Relaxed crystal structures

La4NiGa3 (Pmm2), relaxed in r2SCAN:
{"group": "Pmm2", "cell": {"a": 4.316, "b": 4.599, "c": 10.657}, "sites": [["La", "1a", 0, 0, 0], ["La", "1b", 0, 0.5, 0.4509], ["La", "1c", 0.5, 0, 0.6876], ["La", "1d", 0.5, 0.5, 0.1871], ["Ni", "1a", 0, 0, 0.2681], ["Ga", "1b", 0, 0.5, 0.7618], ["Ga", "1c", 0.5, 0, 0.3818], ["Ga", "1d", 0.5, 0.5, 0.901]]}

V4NiGa3 (P-4m2), relaxed in r2SCAN:
{"group": "P-4m2", "cell": {"a": 4.77, "c": 4.762}, "sites": [["V", "4k", 0.2583, 0.5, 0.2486], ["Ni", "1a", 0, 0, 0], ["Ga", "1d", 0, 0, 0.5], ["Ga", "2g", 0, 0.5, 0.7636]]}

Cr4NiGa3 (P-4m2), relaxed in r2SCAN:
{"group": "P-4m2", "cell": {"a": 4.849, "c": 4.733}, "sites": [["Cr", "4k", 0.2503, 0.5, 0.2535], ["Ni", "1a", 0, 0, 0], ["Ga", "1d", 0, 0, 0.5], ["Ga", "2g", 0, 0.5, 0.7676]]}

V4CrGa3 (P4/mmm), relaxed in r2SCAN:
{"group": "P4/mmm", "cell": {"a": 4.45, "c": 5.786}, "sites": [["V", "4i", 0, 0.5, 0.2564], ["Cr", "1a", 0, 0, 0], ["Ga", "1b", 0, 0, 0.5], ["Ga", "1c", 0.5, 0.5, 0], ["Ga", "1d", 0.5, 0.5, 0.5]]}

V4Ga3Ge (P4/mmm), relaxed in PBEsol:
{"group": "P4/mmm", "cell": {"a": 3.731, "c": 7.786}, "sites": [["V", "4i", 0, 0.5, 0.2484], ["Ge", "1a", 0, 0, 0], ["Ga", "1b", 0, 0, 0.5], ["Ga", "1c", 0.5, 0.5, 0], ["Ga", "1d", 0.5, 0.5, 0.5]]}

V4CoGa3 (P-4m2), relaxed in r2SCAN:
{"group": "P-4m2", "cell": {"a": 4.761, "c": 4.773}, "sites": [["V", "4k", 0.2567, 0.5, 0.2482], ["Co", "1a", 0, 0, 0], ["Ga", "1d", 0, 0, 0.5], ["Ga", "2g", 0, 0.5, 0.7639]]}

V4CuGa3 (P-4m2), relaxed in r2SCAN:
{"group": "P-4m2", "cell": {"a": 4.833, "c": 4.774}, "sites": [["V", "4k", 0.2575, 0.5, 0.252], ["Cu", "1a", 0, 0, 0], ["Ga", "1d", 0, 0, 0.5], ["Ga", "2g", 0, 0.5, 0.7625]]}

V4ZnGa3 (P-4m2), relaxed in PBEsol:
{"group": "P-4m2", "cell": {"a": 4.788, "c": 4.733}, "sites": [["V", "4k", 0.2607, 0.5, 0.253], ["Zn", "1a", 0, 0, 0], ["Ga", "1d", 0, 0, 0.5], ["Ga", "2g", 0, 0.5, 0.7578]]}

V4PdGa3 (P-4m2), relaxed in PBEsol:
{"group": "P-4m2", "cell": {"a": 4.752, "c": 4.831}, "sites": [["V", "4k", 0.2689, 0.5, 0.2501], ["Pd", "1a", 0, 0, 0], ["Ga", "1d", 0, 0, 0.5], ["Ga", "2g", 0, 0.5, 0.7596]]}

V4PtGa3 (P-4m2), relaxed in PBEsol:
{"group": "P-4m2", "cell": {"a": 4.754, "c": 4.846}, "sites": [["V", "4k", 0.2685, 0.5, 0.2466], ["Pt", "1a", 0, 0, 0], ["Ga", "1d", 0, 0, 0.5], ["Ga", "2g", 0, 0.5, 0.7532]]}

V4PtGa3 (P-4m2), relaxed in r2SCAN:
{"group": "P-4m2", "cell": {"a": 4.843, "c": 4.865}, "sites": [["V", "4k", 0.2616, 0.5, 0.2451], ["Pt", "1a", 0, 0, 0], ["Ga", "1d", 0, 0, 0.5], ["Ga", "2g", 0, 0.5, 0.7528]]}
